Relaxed structures from a DFT study of the reaction O-H* + MoOCl4 → O-MoOCl3* + HCl (first ligand exchange) on hydroxylated monoclinic HfO2(-111), with 2.3 terminal OH and 2.3 bridging OH per nm²

They can include metastable forms and reference structures, such as a clean host or a free molecule. Learned potentials proposed many of the starting structures, and made any amorphous part.

A slab (Cl4H12Hf36MoO79), relaxed in r2SCAN+rVV10 with the first 45 atoms held:
132
Lattice="11.8704 0 0 -4.9449 11.0328 0 0 0 27.5" pbc="T T F"
H 5.751 0.775 6.004
H 0.148 4.439 6
H 6.411 8.122 6.001
O 6.536 0.742 6.556
O 0.933 4.409 6.553
O 7.196 8.091 6.554
H 7.313 2.317 6.789
H 1.708 5.995 6.787
H -3.897 9.674 6.787
O 7.827 3.063 7.194
O 2.221 6.74 7.193
O -3.384 10.418 7.194
O 10.59 0.437 7.717
O 4.985 4.115 7.717
O -0.62 7.793 7.717
O 4.18 0.523 7.891
O -1.425 4.201 7.891
O 4.84 7.878 7.891
O 1.743 1.992 8.309
Hf 9.5 2.307 8.263
O 8.008 5.67 8.308
Hf 3.895 5.984 8.263
O 2.403 9.348 8.307
Hf -1.71 9.662 8.263
Hf 6.26 0.164 8.485
O 8.253 0.694 8.528
Hf 3.756 2.563 8.468
Hf 0.655 3.841 8.484
O 2.648 4.372 8.528
Hf -1.849 6.241 8.467
Hf 6.92 7.519 8.484
O -2.957 8.05 8.527
Hf 4.416 9.918 8.467
Hf 0.508 0.409 8.787
Hf 6.774 4.087 8.787
Hf 1.168 7.764 8.787
O 5.817 2.115 9.188
O 0.213 5.793 9.187
O 6.478 9.47 9.187
O -0.555 2.245 9.378
O 5.71 5.923 9.378
O 0.105 9.6 9.378
O 8.502 3.201 9.728
O 2.897 6.879 9.728
O -2.708 10.556 9.728
O 3.705 2.773 10.435
O -1.9 6.442 10.434
O 4.36 10.139 10.432
O 6.622 0.156 10.789
O 1.013 3.843 10.802
O 7.271 7.499 10.786
O 0.201 0.308 10.946
O 6.465 3.976 10.94
O 0.865 7.645 10.943
Hf 5.5 1.974 11.295
Hf -0.116 5.654 11.29
Hf 6.145 9.347 11.306
Hf 5.992 5.958 11.547
Hf 0.399 9.638 11.544
O 4.227 0.41 11.587
Hf -0.274 2.294 11.595
O -1.387 4.093 11.592
O 4.878 7.767 11.585
O 9.639 1.693 11.72
O 4.005 5.359 11.681
Hf 2.913 7.187 11.74
O -1.571 9.017 11.681
Hf -2.693 10.833 11.736
Hf 8.513 3.503 11.758
Hf 8.376 0.119 12.001
Hf 2.764 3.787 11.981
Hf -2.856 7.469 11.975
O 1.786 1.785 12.324
O 8.017 5.479 12.347
O 2.429 9.153 12.335
O 7.245 1.961 12.509
O -3.967 9.304 12.48
O 1.621 5.634 12.559
O 4.541 2.989 12.85
O -1.059 6.614 12.868
O 5.186 10.326 12.857
O -0.198 2.671 13.628
O 5.955 6.222 13.581
O 0.388 9.925 13.567
O 8.813 3.581 13.946
O 3.219 7.217 13.894
O -2.364 10.867 13.891
O -3.191 7.362 14.05
O 2.414 3.656 14.092
O 3.062 10.998 14.087
Hf 1.51 1.644 14.422
Hf 7.714 5.38 14.499
Hf 2.146 9.061 14.489
Hf 2.02 5.642 14.703
O 6.255 8.731 14.749
O 0.257 0.077 14.819
O 5.605 1.39 14.76
Hf 7.603 1.938 14.797
Hf 4.495 3.201 14.815
Hf -1.114 6.922 14.813
Hf -3.624 9.275 14.788
O 0.895 7.475 14.902
Hf 5.145 10.577 14.864
O 6.498 3.781 14.989
Hf -0.584 10.827 15.049
O 0.091 5.07 15.095
Hf 5.004 7.168 15.068
O 9.684 1.577 15.184
Hf -1.317 3.518 15.162
O 3.986 5.214 15.394
O -1.534 8.914 15.398
O 3.262 1.652 15.542
O -2.355 5.42 15.498
O 3.909 8.991 15.571
O 6.668 6.39 16.107
O 1.092 10.05 16.104
O 0.41 2.356 16.177
H 7.188 7.128 16.522
H 1.624 10.786 16.509
O 7.394 1.317 16.701
O 7.969 8.69 16.705
O 2.087 6.211 16.92
H 1.325 6.72 17.221
H 8.16 1.333 17.286
H -3.155 8.722 17.309
H 2.174 5.443 17.52
Cl 10.612 0.021 17.558
Cl 10.171 3.444 17.692
O 1.653 0.589 17.822
Mo 0.446 1.736 17.899
Cl 1.855 3.549 18.512
Cl -0.214 1.683 20.097

A slab (Cl4H12Hf36MoO79), relaxed in r2SCAN+rVV10 with the first 45 atoms held:
132
Lattice="11.8704 0 0 -4.9449 11.0328 0 0 0 27.5" pbc="T T F"
H 5.751 0.775 6.004
H 0.148 4.439 6
H 6.411 8.122 6.001
O 6.536 0.742 6.556
O 0.933 4.409 6.553
O 7.196 8.091 6.554
H 7.313 2.317 6.789
H 1.708 5.995 6.787
H -3.897 9.674 6.787
O 7.827 3.063 7.194
O 2.221 6.74 7.193
O -3.384 10.418 7.194
O 10.59 0.437 7.717
O 4.985 4.115 7.717
O -0.62 7.793 7.717
O 4.18 0.523 7.891
O -1.425 4.201 7.891
O 4.84 7.878 7.891
O 1.743 1.992 8.309
Hf 9.5 2.307 8.263
O 8.008 5.67 8.308
Hf 3.895 5.984 8.263
O 2.403 9.348 8.307
Hf -1.71 9.662 8.263
Hf 6.26 0.164 8.485
O 8.253 0.694 8.528
Hf 3.756 2.563 8.468
Hf 0.655 3.841 8.484
O 2.648 4.372 8.528
Hf -1.849 6.241 8.467
Hf 6.92 7.519 8.484
O -2.957 8.05 8.527
Hf 4.416 9.918 8.467
Hf 0.508 0.409 8.787
Hf 6.774 4.087 8.787
Hf 1.168 7.764 8.787
O 5.817 2.115 9.188
O 0.213 5.793 9.187
O 6.478 9.47 9.187
O -0.555 2.245 9.378
O 5.71 5.923 9.378
O 0.105 9.6 9.378
O 8.502 3.201 9.728
O 2.897 6.879 9.728
O -2.708 10.556 9.728
O 3.705 2.772 10.435
O -1.9 6.442 10.434
O 4.36 10.138 10.431
O 6.622 0.156 10.789
O 1.012 3.84 10.8
O 7.272 7.5 10.787
O 0.203 0.311 10.947
O 6.465 3.976 10.939
O 0.865 7.645 10.943
Hf 5.501 1.974 11.294
Hf -0.117 5.654 11.29
Hf 6.145 9.347 11.306
Hf 5.992 5.957 11.543
Hf 0.399 9.638 11.545
O 4.226 0.411 11.587
Hf -0.273 2.295 11.599
O -1.386 4.092 11.594
O 4.878 7.766 11.587
O 9.639 1.693 11.723
O 4.004 5.358 11.677
Hf 2.912 7.186 11.741
O -1.571 9.019 11.683
Hf -2.693 10.836 11.738
Hf 8.513 3.503 11.757
Hf 8.377 0.117 12.002
Hf 2.764 3.787 11.979
Hf -2.854 7.469 11.976
O 1.785 1.789 12.331
O 8.019 5.479 12.345
O 2.428 9.151 12.337
O 7.245 1.962 12.51
O -3.965 9.305 12.479
O 1.618 5.628 12.552
O 4.543 2.993 12.85
O -1.06 6.614 12.871
O 5.186 10.327 12.852
O -0.194 2.676 13.637
O 5.954 6.21 13.577
O 0.387 9.927 13.567
O 8.81 3.584 13.948
O 3.221 7.206 13.888
O -2.365 10.874 13.894
O 2.426 3.664 14.097
O -3.193 7.361 14.05
O 3.06 10.997 14.087
Hf 1.507 1.646 14.433
Hf 7.716 5.382 14.499
Hf 2.139 9.055 14.492
Hf 2.01 5.639 14.7
O 6.256 8.734 14.735
O 0.255 0.079 14.811
O 5.599 1.398 14.755
Hf 7.602 1.939 14.793
Hf 4.5 3.204 14.813
Hf -1.112 6.924 14.819
Hf -3.622 9.278 14.784
O 0.899 7.464 14.886
Hf 5.14 10.577 14.863
O 6.496 3.784 14.993
Hf -0.584 10.828 15.049
O 0.081 5.067 15.096
Hf 5.01 7.176 15.053
O 9.68 1.579 15.177
Hf -1.324 3.514 15.167
O 3.982 5.239 15.439
O -1.534 8.917 15.391
O -2.357 5.42 15.504
O 3.263 1.66 15.55
O 3.907 8.983 15.563
O 6.666 6.396 16.102
O 1.092 10.058 16.095
O 0.402 2.332 16.206
H 7.187 7.137 16.515
H 1.625 10.79 16.505
O 7.389 1.321 16.697
O 7.968 8.686 16.697
O 1.99 5.888 16.954
H 8.153 1.328 17.284
H 2.745 5.405 17.317
H -3.162 8.723 17.308
H 1.214 5.565 17.433
Cl 5.611 10.989 17.512
Cl 10.163 3.431 17.699
O 1.605 0.508 17.815
Mo 0.411 1.666 17.916
Cl 1.775 3.402 18.691
Cl -0.363 1.502 20.079

A slab (Cl4H12Hf36MoO79), relaxed in r2SCAN+rVV10 with the first 45 atoms held:
132
Lattice="11.8704 0 0 -4.9449 11.0328 0 0 0 27.5" pbc="T T F"
H 5.751 0.775 6.004
H 0.148 4.439 6
H 6.411 8.122 6.001
O 6.536 0.742 6.556
O 0.933 4.409 6.553
O 7.196 8.091 6.554
H 7.313 2.317 6.789
H 1.708 5.995 6.787
H -3.897 9.674 6.787
O 7.827 3.063 7.194
O 2.221 6.74 7.193
O -3.384 10.418 7.194
O 10.59 0.437 7.717
O 4.985 4.115 7.717
O -0.62 7.793 7.717
O 4.18 0.523 7.891
O -1.425 4.201 7.891
O 4.84 7.878 7.891
O 1.743 1.992 8.309
Hf 9.5 2.307 8.263
O 8.008 5.67 8.308
Hf 3.895 5.984 8.263
O 2.403 9.348 8.307
Hf -1.71 9.662 8.263
Hf 6.26 0.164 8.485
O 8.253 0.694 8.528
Hf 3.756 2.563 8.468
Hf 0.655 3.841 8.484
O 2.648 4.372 8.528
Hf -1.849 6.241 8.467
Hf 6.92 7.519 8.484
O -2.957 8.05 8.527
Hf 4.416 9.918 8.467
Hf 0.508 0.409 8.787
Hf 6.774 4.087 8.787
Hf 1.168 7.764 8.787
O 5.817 2.116 9.188
O 0.213 5.793 9.187
O 6.478 9.47 9.187
O -0.556 2.245 9.378
O 5.71 5.923 9.378
O 0.104 9.6 9.378
O 8.502 3.201 9.728
O 2.897 6.879 9.728
O -2.708 10.556 9.728
O 3.699 2.783 10.432
O -1.9 6.45 10.434
O 4.365 10.119 10.434
O 6.611 0.144 10.786
O 1.017 3.834 10.79
O 7.278 7.518 10.8
O 0.205 0.29 10.943
O 6.468 3.988 10.947
O 0.86 7.653 10.938
Hf 5.484 1.992 11.306
Hf -0.104 5.651 11.294
Hf 6.148 9.332 11.29
Hf -0.261 2.283 11.545
Hf 0.387 9.635 11.543
O 4.218 0.411 11.587
O -1.379 4.089 11.588
Hf 5.992 5.972 11.598
O 4.879 7.769 11.594
O 9.639 1.664 11.682
Hf 8.517 3.48 11.737
O 4.034 5.371 11.723
O -1.601 9.035 11.678
Hf -2.693 10.864 11.74
Hf 2.908 7.181 11.757
Hf 8.355 0.114 11.976
Hf 2.771 3.795 12.002
Hf -2.841 7.464 11.978
O 1.767 1.797 12.338
O 8.051 5.466 12.33
O 2.413 9.156 12.346
O 7.245 1.949 12.479
O 1.64 5.64 12.51
O -3.987 9.306 12.553
O -1.062 6.67 12.85
O 4.525 2.971 12.853
O 5.205 10.291 12.871
O -0.274 2.572 13.567
O 6.072 6.353 13.635
O 0.349 9.888 13.577
O 8.845 3.517 13.894
O 3.206 7.261 13.948
O -2.384 10.885 13.888
O 8.017 0.005 14.051
O 2.401 3.642 14.088
O -3.18 7.341 14.096
Hf 7.773 5.323 14.431
Hf 1.48 1.701 14.493
Hf 2.112 9.059 14.499
O 5.595 1.379 14.736
Hf -3.594 9.317 14.699
Hf 7.587 1.922 14.785
O 6.52 3.756 14.814
O -0.005 5.075 14.757
Hf 1.997 5.616 14.794
Hf -1.105 6.881 14.813
Hf 5.153 10.602 14.819
O 0.238 0.11 14.886
Hf 4.481 3.221 14.864
Hf -1.244 3.473 15.05
O 0.892 7.461 14.994
O 6.347 8.745 15.097
Hf -0.596 10.851 15.052
O 4.076 5.257 15.18
Hf 4.944 7.191 15.167
O 9.676 1.561 15.394
O -1.624 8.916 15.436
O -2.342 5.337 15.548
O 3.909 9.097 15.505
O 3.247 1.628 15.564
O 0.432 2.703 16.096
O 1.06 10.072 16.103
O 6.672 6.013 16.198
H 0.965 3.436 16.506
H 1.579 10.811 16.519
O 7.305 1.331 16.699
O 1.786 4.999 16.699
O -3.617 9.586 16.952
H 8.046 1.371 17.31
H 2.551 5.005 17.285
H -2.893 9.074 17.34
H 7.454 9.307 17.418
Cl 4.953 3.647 17.518
Cl 4.579 7.114 17.703
O 7.875 4.176 17.792
Mo 6.691 5.344 17.906
Cl 8.082 7.07 18.662
Cl 5.939 5.193 20.076

A slab (Cl3H11Hf36MoO79), relaxed in r2SCAN+rVV10 with the first 45 atoms held:
130
Lattice="11.8704 0 0 -4.9449 11.0328 0 0 0 27.5" pbc="T T F"
H 5.751 0.775 6.004
H 0.148 4.439 6
H 6.411 8.122 6.001
O 6.536 0.742 6.556
O 0.933 4.409 6.553
O 7.196 8.091 6.554
H 7.313 2.317 6.789
H 1.708 5.995 6.787
H -3.897 9.674 6.787
O 7.827 3.063 7.194
O 2.221 6.74 7.193
O -3.384 10.418 7.194
O 10.59 0.437 7.717
O 4.985 4.115 7.717
O -0.62 7.793 7.717
O 4.18 0.523 7.891
O -1.425 4.201 7.891
O 4.84 7.878 7.891
O 1.743 1.992 8.309
Hf 9.5 2.307 8.263
O 8.008 5.67 8.308
Hf 3.895 5.984 8.263
O 2.403 9.348 8.307
Hf -1.71 9.662 8.263
Hf 6.26 0.164 8.485
O 8.253 0.694 8.528
Hf 3.756 2.563 8.468
Hf 0.655 3.841 8.484
O 2.648 4.372 8.528
Hf -1.849 6.241 8.467
Hf 6.92 7.519 8.484
O -2.957 8.05 8.527
Hf 4.416 9.918 8.467
Hf 0.508 0.409 8.787
Hf 6.774 4.087 8.787
Hf 1.168 7.764 8.787
O 5.817 2.115 9.188
O 0.213 5.793 9.187
O 6.478 9.47 9.187
O -0.555 2.245 9.378
O 5.71 5.923 9.378
O 0.105 9.6 9.378
O 8.502 3.201 9.728
O 2.897 6.879 9.728
O -2.708 10.556 9.728
O 3.7 2.77 10.433
O -1.902 6.442 10.431
O 4.358 10.119 10.44
O 6.618 0.142 10.794
O 1.01 3.826 10.782
O 7.27 7.524 10.803
O 0.209 0.295 10.943
O 6.464 3.977 10.942
O 0.862 7.654 10.938
Hf 5.498 1.981 11.295
Hf -0.107 5.651 11.295
Hf 6.132 9.343 11.311
Hf -0.267 2.278 11.544
Hf 0.391 9.631 11.547
O 4.225 0.415 11.599
O -1.38 4.09 11.607
Hf 5.992 5.966 11.576
O 4.878 7.768 11.615
O 9.629 1.675 11.674
Hf 8.511 3.487 11.741
O 4.024 5.359 11.689
O -1.597 9.039 11.669
Hf -2.687 10.868 11.739
Hf 2.907 7.168 11.762
Hf 8.373 0.112 12.004
Hf 2.757 3.797 11.985
Hf -2.841 7.463 11.968
O 1.775 1.803 12.347
O 8.036 5.472 12.32
O 2.416 9.142 12.365
O 7.238 1.947 12.501
O 1.631 5.627 12.5
O -3.972 9.315 12.546
O 4.545 2.998 12.847
O -1.056 6.679 12.845
O 5.211 10.342 12.876
O -0.27 2.547 13.568
O 5.999 6.25 13.614
O 0.336 9.875 13.583
O 8.808 3.526 13.895
O 3.203 7.178 13.947
O -2.394 10.891 13.892
O 2.427 3.665 14.083
O -3.178 7.327 14.065
O 3.069 11.019 14.086
Hf 1.471 1.692 14.504
Hf 7.751 5.33 14.458
Hf 2.107 9.026 14.501
O 5.58 1.377 14.75
O -0.01 5.075 14.73
Hf -3.626 9.297 14.677
Hf 7.581 1.921 14.799
Hf 4.49 3.211 14.811
Hf 1.988 5.603 14.816
Hf -1.122 6.88 14.811
O 6.277 8.749 14.838
Hf 5.124 10.588 14.89
O 0.27 0.092 14.965
Hf -1.26 3.475 15.026
O 6.508 3.743 14.968
O 0.877 7.451 15.007
Hf -0.613 10.825 15.056
Hf 4.997 7.159 15.153
O 9.655 1.599 15.375
O 4.063 5.227 15.428
O -1.667 8.931 15.435
O 3.882 9.021 15.499
O 3.252 1.66 15.575
O -2.338 5.324 15.561
O 6.783 6.285 16.019
O 0.413 2.716 16.089
O 1.054 10.055 16.098
H 0.926 3.456 16.509
H 1.577 10.797 16.504
O 7.321 1.305 16.721
O 1.685 5.024 16.738
H 6.909 6.184 16.964
O 7.84 8.975 16.985
O 5.497 10.521 17.175
H 8.115 1.226 17.256
H 2.454 5.016 17.315
Cl 5.152 7.694 17.881
Mo 6.715 9.699 18.06
Cl 1.036 0.48 18.629
Cl 6.604 9.092 20.265

A slab (Cl3H11Hf36MoO79), relaxed in r2SCAN+rVV10 with the first 45 atoms held:
130
Lattice="11.8704 0 0 -4.9449 11.0328 0 0 0 27.5" pbc="T T F"
H 5.751 0.775 6.004
H 0.148 4.439 6
H 6.411 8.122 6.001
O 6.536 0.742 6.556
O 0.933 4.409 6.553
O 7.196 8.091 6.554
H 7.313 2.317 6.789
H 1.708 5.995 6.787
H -3.897 9.674 6.787
O 7.827 3.063 7.194
O 2.221 6.74 7.193
O -3.384 10.418 7.194
O 10.59 0.437 7.717
O 4.985 4.115 7.717
O -0.62 7.793 7.717
O 4.18 0.523 7.891
O -1.425 4.201 7.891
O 4.84 7.878 7.891
O 1.743 1.992 8.309
Hf 9.5 2.307 8.263
O 8.008 5.67 8.308
Hf 3.895 5.984 8.263
O 2.403 9.348 8.307
Hf -1.71 9.662 8.263
Hf 6.26 0.164 8.485
O 8.253 0.694 8.528
Hf 3.756 2.563 8.468
Hf 0.655 3.841 8.484
O 2.648 4.372 8.528
Hf -1.849 6.241 8.467
Hf 6.92 7.519 8.484
O -2.957 8.05 8.527
Hf 4.416 9.918 8.467
Hf 0.508 0.409 8.787
Hf 6.774 4.087 8.787
Hf 1.168 7.764 8.787
O 5.817 2.115 9.188
O 0.213 5.793 9.187
O 6.478 9.47 9.187
O -0.555 2.245 9.378
O 5.71 5.923 9.378
O 0.105 9.6 9.378
O 8.502 3.201 9.728
O 2.897 6.879 9.728
O -2.708 10.556 9.728
O 3.704 2.769 10.431
O -1.908 6.444 10.43
O 4.363 10.128 10.445
O 6.622 0.145 10.802
O 1.008 3.828 10.777
O 7.272 7.517 10.796
O 0.206 0.296 10.943
O 6.468 3.973 10.939
O 0.862 7.661 10.941
Hf 5.502 1.977 11.296
Hf -0.11 5.651 11.29
Hf 6.135 9.344 11.309
Hf -0.268 2.278 11.54
Hf 5.996 5.958 11.545
O 4.225 0.415 11.592
O -1.385 4.089 11.6
O 4.882 7.769 11.614
Hf 0.39 9.639 11.578
O 9.63 1.67 11.687
O 4.025 5.364 11.678
O -1.593 9.037 11.689
Hf -2.682 10.867 11.74
Hf 8.512 3.483 11.751
Hf 2.9 7.177 11.754
Hf 8.37 0.108 12.021
Hf 2.76 3.805 11.972
Hf -2.845 7.459 11.971
O 1.775 1.805 12.334
O 8.031 5.462 12.341
O 2.421 9.151 12.367
O 7.238 1.942 12.516
O 1.627 5.633 12.487
O -3.969 9.316 12.526
O 4.553 2.999 12.843
O -1.068 6.669 12.837
O 5.214 10.321 12.902
O -0.274 2.56 13.558
O 5.998 6.24 13.58
O 0.36 9.914 13.612
O 8.803 3.528 13.914
O 3.195 7.185 13.912
O -2.372 10.909 13.908
O 2.431 3.686 14.059
O -3.211 7.314 14.072
O 3.089 11.01 14.114
Hf 1.479 1.712 14.48
Hf 7.744 5.34 14.491
Hf 2.112 9.038 14.511
O -0.009 5.067 14.731
Hf -3.585 9.308 14.667
O 5.588 1.391 14.795
Hf 7.591 1.918 14.825
Hf 4.496 3.225 14.804
Hf 1.981 5.607 14.809
Hf -1.117 6.875 14.799
O 6.311 8.745 14.877
Hf 5.162 10.566 14.907
O 0.277 0.109 14.955
Hf -1.258 3.467 15.031
O 6.51 3.768 14.987
Hf 4.994 7.145 15.041
O 0.89 7.445 14.998
Hf -0.614 10.845 15.146
O -1.595 8.88 15.31
O 9.675 1.582 15.383
O 4.065 5.258 15.412
O 3.249 1.716 15.537
O 3.912 8.975 15.542
O -2.351 5.338 15.572
O 0.423 2.714 16.066
O 6.667 6.32 16.119
O 1.111 10.052 16.104
H 0.937 3.444 16.503
H 1.621 10.783 16.539
O 7.347 1.329 16.748
O 1.699 5.002 16.724
H 7.186 6.92 16.668
O -3.745 9.151 16.814
H 8.128 1.291 17.308
H 2.464 4.969 17.304
Cl 5.675 10.448 17.744
Cl -1.509 10.699 17.861
Mo -3.845 10.252 18.192
Cl 0.98 1.394 18.935
O -3.841 9.3 19.55

A slab (Cl3H11Hf36MoO79), relaxed in r2SCAN+rVV10 with the first 45 atoms held:
130
Lattice="11.8704 0 0 -4.9449 11.0328 0 0 0 27.5" pbc="T T F"
H 5.751 0.775 6.004
H 0.148 4.439 6
H 6.411 8.122 6.001
O 6.536 0.742 6.556
O 0.933 4.409 6.553
O 7.196 8.091 6.554
H 7.313 2.317 6.789
H 1.708 5.995 6.787
H -3.897 9.674 6.787
O 7.827 3.063 7.194
O 2.221 6.74 7.193
O -3.384 10.418 7.194
O 10.59 0.437 7.717
O 4.985 4.115 7.717
O -0.62 7.793 7.717
O 4.18 0.523 7.891
O -1.425 4.201 7.891
O 4.84 7.878 7.891
O 1.743 1.992 8.309
Hf 9.5 2.307 8.263
O 8.008 5.67 8.308
Hf 3.895 5.984 8.263
O 2.403 9.348 8.307
Hf -1.71 9.662 8.263
Hf 6.26 0.164 8.485
O 8.253 0.694 8.528
Hf 3.756 2.563 8.468
Hf 0.655 3.841 8.484
O 2.648 4.372 8.528
Hf -1.849 6.241 8.467
Hf 6.92 7.519 8.484
O -2.957 8.05 8.527
Hf 4.416 9.918 8.467
Hf 0.508 0.409 8.787
Hf 6.774 4.087 8.787
Hf 1.168 7.764 8.787
O 5.817 2.115 9.188
O 0.213 5.793 9.187
O 6.478 9.47 9.187
O -0.555 2.245 9.378
O 5.71 5.923 9.378
O 0.105 9.6 9.378
O 8.502 3.201 9.728
O 2.897 6.879 9.728
O -2.708 10.556 9.728
O 3.694 2.757 10.426
O -1.911 6.451 10.439
O 4.364 10.117 10.437
O 6.607 0.134 10.787
O 1.005 3.822 10.783
O 7.287 7.516 10.807
O 0.211 0.286 10.947
O 6.476 3.986 10.936
O 0.861 7.666 10.94
Hf 5.492 1.974 11.286
Hf -0.122 5.658 11.302
Hf 6.155 9.331 11.298
Hf -0.266 2.271 11.537
Hf 5.998 5.965 11.54
O 4.222 0.413 11.628
O -1.381 4.081 11.609
O 4.883 7.776 11.603
Hf 0.384 9.635 11.589
O 9.63 1.665 11.664
Hf 8.513 3.481 11.748
O 4.023 5.375 11.67
Hf 2.897 7.186 11.749
O -1.596 9.031 11.688
Hf -2.689 10.846 11.756
Hf 8.357 0.114 11.981
Hf 2.755 3.816 11.959
Hf -2.826 7.455 12.021
O 1.784 1.784 12.354
O 8.042 5.469 12.368
O 2.41 9.16 12.37
O 7.229 1.935 12.479
O 1.628 5.648 12.482
O -3.974 9.303 12.569
O 4.565 3.038 12.807
O -1.062 6.65 12.864
O 5.211 10.332 12.862
O -0.275 2.516 13.56
O 5.998 6.263 13.57
O 0.327 9.874 13.634
O 8.799 3.449 13.878
O 3.202 7.206 13.913
O 2.423 3.709 14.027
O -2.373 10.861 13.968
O 3.091 11.024 14.078
O -3.131 7.35 14.156
Hf 1.478 1.7 14.495
Hf 7.737 5.33 14.486
Hf 2.093 9.045 14.514
O 5.601 1.428 14.729
O 0.004 5.032 14.748
Hf 7.595 1.918 14.804
Hf 4.509 3.285 14.756
Hf 1.995 5.607 14.807
Hf -3.623 9.313 14.779
Hf 5.146 10.569 14.821
Hf -1.084 6.781 14.889
O 6.295 8.763 14.857
O 0.251 0.094 14.985
Hf -1.266 3.413 15.033
O 6.523 3.782 14.974
Hf 4.995 7.157 15.035
O 0.907 7.429 15.015
Hf -0.595 10.943 15.15
O 9.676 1.543 15.422
O 4.072 5.279 15.4
O 3.285 1.809 15.452
O 9.5 5.188 15.489
O -1.482 8.904 15.554
O 3.924 9.017 15.553
O 0.435 2.696 16.078
O 6.674 6.339 16.098
O 1.142 10.13 16.066
H 0.946 3.451 16.486
H 1.646 10.835 16.545
H 7.194 6.999 16.586
O 7.313 1.401 16.741
O 1.727 4.952 16.706
O -3.647 8.676 16.807
O -1.457 6.904 17.107
H 8.067 1.399 17.335
H 2.482 4.914 17.298
Cl -1.928 10.983 17.467
Mo -1.996 8.474 17.559
Cl 0.065 8.879 18.574
Cl -2.987 8.193 19.593

A slab (Cl3H11Hf36MoO79), relaxed in r2SCAN+rVV10 with the first 45 atoms held:
130
Lattice="11.8704 0 0 -4.9449 11.0328 0 0 0 27.5" pbc="T T F"
H 5.751 0.775 6.004
H 0.148 4.439 6
H 6.411 8.122 6.001
O 6.536 0.742 6.556
O 0.933 4.409 6.553
O 7.196 8.091 6.554
H 7.313 2.317 6.789
H 1.708 5.995 6.787
H -3.897 9.674 6.787
O 7.827 3.063 7.194
O 2.221 6.74 7.193
O -3.384 10.418 7.194
O 10.59 0.437 7.717
O 4.985 4.115 7.717
O -0.62 7.793 7.717
O 4.18 0.523 7.891
O -1.425 4.201 7.891
O 4.84 7.878 7.891
O 1.743 1.992 8.309
Hf 9.5 2.307 8.263
O 8.008 5.67 8.308
Hf 3.895 5.984 8.263
O 2.403 9.348 8.307
Hf -1.71 9.662 8.263
Hf 6.26 0.164 8.485
O 8.253 0.694 8.528
Hf 3.756 2.563 8.468
Hf 0.655 3.841 8.484
O 2.648 4.372 8.528
Hf -1.849 6.241 8.467
Hf 6.92 7.519 8.484
O -2.957 8.05 8.527
Hf 4.416 9.918 8.467
Hf 0.508 0.409 8.787
Hf 6.774 4.087 8.787
Hf 1.168 7.764 8.787
O 5.817 2.116 9.188
O 0.213 5.793 9.187
O 6.478 9.47 9.187
O -0.556 2.245 9.378
O 5.71 5.923 9.378
O 0.104 9.6 9.378
O 8.502 3.201 9.728
O 2.897 6.879 9.728
O -2.708 10.556 9.728
O 3.702 2.77 10.427
O -1.903 6.461 10.439
O 4.372 10.138 10.428
O 6.606 0.143 10.792
O 1.01 3.831 10.776
O 7.291 7.52 10.802
O 6.475 3.986 10.937
O 0.856 7.66 10.946
O 0.208 0.29 10.951
Hf 5.497 1.979 11.291
Hf -0.117 5.66 11.302
Hf 6.15 9.331 11.288
Hf -0.263 2.283 11.54
Hf 6 5.969 11.539
O 4.878 7.767 11.55
O 4.222 0.413 11.605
O -1.39 4.089 11.566
Hf 0.378 9.637 11.596
O 9.643 1.667 11.711
O 4.033 5.367 11.689
Hf 2.903 7.18 11.746
O -1.599 9.033 11.694
Hf 8.515 3.491 11.752
Hf -2.684 10.86 11.753
Hf 8.356 0.117 11.974
Hf 2.759 3.811 11.963
Hf -2.83 7.453 12.01
O 1.786 1.8 12.335
O 2.416 9.163 12.336
O 8.038 5.471 12.361
O 7.236 1.951 12.486
O 1.63 5.635 12.49
O -3.974 9.31 12.562
O 4.549 3.001 12.83
O -1.071 6.639 12.884
O 5.16 10.243 12.856
O -0.238 2.664 13.541
O 6.037 6.348 13.563
O 0.32 9.866 13.642
O 8.822 3.509 13.908
O 3.236 7.199 13.891
O 2.434 3.697 14.045
O -2.326 10.889 13.951
O 8.042 0.005 14.067
O -3.15 7.379 14.129
Hf 1.491 1.729 14.469
Hf 7.745 5.356 14.496
Hf 2.135 9.034 14.465
O 0.192 0.162 14.619
Hf -3.625 9.367 14.696
O 5.604 1.41 14.776
Hf 7.607 1.931 14.809
Hf 4.5 3.25 14.785
O -0.001 5.083 14.81
Hf 2.002 5.617 14.79
Hf 5.142 10.588 14.801
O 6.514 3.781 14.908
Hf -1.096 6.852 14.889
O 0.912 7.448 14.903
Hf -1.249 3.467 15.038
O 6.345 8.798 15.026
Hf 5.017 7.16 15.056
Hf -0.571 10.916 15.206
O 9.699 1.558 15.387
O 4.083 5.275 15.376
O 3.266 1.752 15.523
O 3.938 9 15.528
O -2.36 5.301 15.56
O -1.71 8.923 15.639
O 1.23 10.048 16.022
O 0.431 2.682 16.076
O 6.633 6.262 16.09
H 0.956 3.41 16.502
H 1.693 10.702 16.583
O 7.356 1.457 16.748
O 1.766 4.976 16.702
H 7.202 6.744 16.724
Cl -3.848 10.363 17.198
H 8.117 1.474 17.333
H 2.544 4.941 17.264
O -3.384 7.55 17.458
Cl -0.364 7.179 17.637
Mo -2.153 8.678 17.83
Cl -0.817 10.857 17.81
O -2.202 8.835 19.497
